Relaxed structures: Pa-3 RuTe2(110) on P21/m HfSe3(001)

1 cell of RuTe2(110) on 3 of HfSe3(001), with [001] along [1-10]; the film is strained by +2.6% and +0.5% in the plane and −0.8% along its normal. The learned potential PET-MAD placed the film on the substrate, for up to three pairs of terminations. DFT then relaxed up to 6 Å on each side of the interface, with the rest of the substrate held and the rest of the film rigid, and the same atoms of each slab alone.

The interface (18 Hf, 20 Ru, 54 Se and 40 Te atoms), relaxed in r2SCAN+rVV10:
132
Lattice="3.723 5.3766 0 -7.4461 5.3766 0 0 0 64" pbc="T T F"
Se -2.799 2.143 7.475
Se 0.925 2.143 7.475
Se -6.514 5.163 7.454
Se -2.791 5.163 7.454
Se 0.932 5.163 7.454
Se -2.799 7.519 7.475
Hf -0.933 0.96 9.075
Hf -4.657 6.336 9.075
Hf -0.933 6.336 9.075
Se -4.654 3.65 10.065
Se -0.93 3.65 10.065
Se -4.654 9.026 10.065
Se -6.516 6.333 11.045
Se -2.793 6.333 11.045
Se 0.93 6.333 11.045
Hf -2.792 3.645 12.032
Hf 0.931 3.645 12.032
Hf -2.792 9.022 12.032
Se -0.931 2.452 13.63
Se -4.654 7.828 13.63
Se -0.931 7.828 13.63
Se -4.654 4.816 13.662
Se -0.931 4.816 13.662
Se 2.792 4.816 13.662
Se -2.792 3.378 16.904
Se 0.931 3.378 16.904
Se -6.515 6.39 16.872
Se -2.792 6.39 16.872
Se 0.931 6.39 16.872
Se -2.792 8.754 16.904
Hf -0.931 2.184 18.502
Hf -4.654 7.561 18.502
Hf -0.931 7.561 18.502
Se -4.654 4.875 19.481
Se -0.931 4.875 19.481
Se 2.792 4.875 19.481
Se -2.792 2.185 20.468
Se 0.931 2.185 20.468
Se -2.792 7.561 20.468
Hf -6.515 4.876 21.447
Hf -2.792 4.876 21.447
Hf 0.931 4.876 21.447
Se -4.654 3.683 23.045
Se -0.931 3.683 23.045
Se -4.654 9.059 23.045
Se -4.654 6.047 23.077
Se -0.931 6.047 23.077
Se 2.792 6.047 23.077
Se -2.792 2.244 26.288
Se 0.931 2.244 26.288
Se -2.792 4.609 26.32
Se 0.931 4.609 26.32
Se -2.792 7.621 26.288
Se -2.792 9.985 26.32
Hf -4.654 3.415 27.917
Hf -0.931 3.415 27.917
Hf -4.654 8.792 27.917
Se -0.918 0.738 28.939
Se -4.633 6.077 28.943
Se -0.923 6.119 28.911
Se 0.902 3.433 29.848
Se -2.781 3.414 29.88
Se -2.788 8.798 29.895
Hf -6.519 6.081 30.899
Hf -2.729 6.07 30.928
Hf 0.909 6.148 30.908
Se -4.677 7.604 32.09
Se -0.869 4.857 32.4
Se 2.796 4.948 32.519
Se -0.889 7.454 32.467
Se -0.944 2.034 32.592
Se -4.501 4.641 32.563
Te -5.488 7.195 34.538
Ru -0.478 2.274 35.223
Ru -4.361 5.021 35.188
Te -2.101 6.269 35.319
Te -2.911 9.046 35.316
Te -2.922 2.888 36.16
Te 0.797 4.376 36.208
Ru -0.629 6.282 37.428
Te -0.163 0.981 37.454
Te -4.747 6.306 37.532
Ru -4.339 9.061 37.461
Te -1.994 4.258 38.555
Te -1.981 8.339 38.572
Ru -0.619 2.274 39.701
Te 1.696 3.614 39.709
Ru -4.319 4.946 39.711
Te 0.78 6.311 39.697
Te -6.67 5.622 40.818
Te -2.951 6.965 40.848
Te -3.884 3.59 41.956
Te -1.057 3.626 41.962
Ru -0.609 6.299 41.958
Ru -4.335 8.991 41.959
Te 1.73 5.637 43.07
Te -5.715 6.976 43.102
Ru -0.609 2.265 44.212
Ru -4.33 4.952 44.209
Te -2.013 6.293 44.211
Te -2.927 8.992 44.207
Te -2.947 2.934 45.32
Te 0.772 4.277 45.35
Te -0.161 0.902 46.458
Te -4.78 6.314 46.464
Ru -0.612 6.302 46.461
Ru -4.332 8.987 46.461
Te -1.992 4.288 47.604
Te -1.993 8.325 47.572
Ru -0.607 2.264 48.711
Te 1.709 3.604 48.713
Ru -4.332 4.954 48.714
Te 0.796 6.303 48.709
Te -6.67 5.622 49.823
Te -2.951 6.965 49.852
Te -3.884 3.59 50.96
Te -1.057 3.626 50.966
Ru -0.609 6.299 50.963
Ru -4.335 8.991 50.964
Te 1.711 5.632 52.103
Te -5.724 6.987 52.123
Ru -0.641 2.247 53.219
Ru -4.314 4.959 53.215
Te -2.019 6.281 53.158
Te -2.902 9.021 53.164
Te -2.922 3 54.406
Te 0.715 4.232 54.449
Ru -0.622 6.425 55.236
Ru -4.254 8.95 55.295
Te -0.231 0.795 55.47
Te -4.848 6.275 55.502
Te -2.261 7.847 56.545

The strained slab of Pa-3 RuTe2(110) alone (20 Ru and 40 Te atoms), relaxed in r2SCAN+rVV10:
60
Lattice="3.723 5.3766 0 -7.4461 5.3766 0 0 0 35.84" pbc="T T F"
Te -6.057 6.572 6.758
Te -2.959 8.948 7.745
Te -2.063 6.211 7.784
Ru -0.511 2.288 8.001
Ru -4.381 5.059 7.968
Te 0.838 4.33 8.798
Te -2.976 2.912 8.86
Ru -0.616 6.284 10.01
Ru -4.323 9.031 10.023
Te -0.163 0.938 10.091
Te -4.765 6.365 10.088
Te -1.988 8.339 11.13
Te -1.986 4.285 11.168
Ru -0.61 2.282 12.304
Te 1.712 3.623 12.282
Ru -4.317 4.967 12.284
Te 0.787 6.32 12.271
Te -6.662 5.636 13.397
Te -2.942 6.978 13.426
Te -3.875 3.603 14.534
Te -1.048 3.639 14.54
Ru -0.6 6.312 14.537
Ru -4.326 9.004 14.538
Te 1.739 5.651 15.649
Te -5.706 6.99 15.68
Ru -0.601 2.279 16.791
Ru -4.322 4.965 16.788
Te -2.005 6.306 16.789
Te -2.918 9.005 16.786
Te -2.939 2.947 17.899
Te 0.781 4.29 17.928
Te -0.152 0.915 19.037
Te -4.771 6.327 19.043
Ru -0.603 6.316 19.04
Ru -4.323 9 19.039
Te -1.983 4.301 20.182
Te -1.984 8.339 20.151
Ru -0.599 2.277 21.29
Te 1.718 3.618 21.292
Ru -4.324 4.967 21.293
Te 0.805 6.317 21.288
Te -6.662 5.636 22.401
Te -2.942 6.978 22.431
Te -3.875 3.603 23.539
Te -1.048 3.639 23.545
Ru -0.6 6.312 23.541
Ru -4.326 9.004 23.542
Te 1.72 5.645 24.681
Te -5.715 7 24.702
Te -2.01 6.295 25.737
Te -2.893 9.034 25.743
Ru -0.632 2.26 25.798
Ru -4.306 4.973 25.793
Te -2.913 3.014 26.985
Te 0.724 4.246 27.028
Ru -0.614 6.439 27.815
Ru -4.245 8.963 27.874
Te -0.222 0.808 28.049
Te -4.839 6.288 28.081
Te -2.253 7.861 29.123
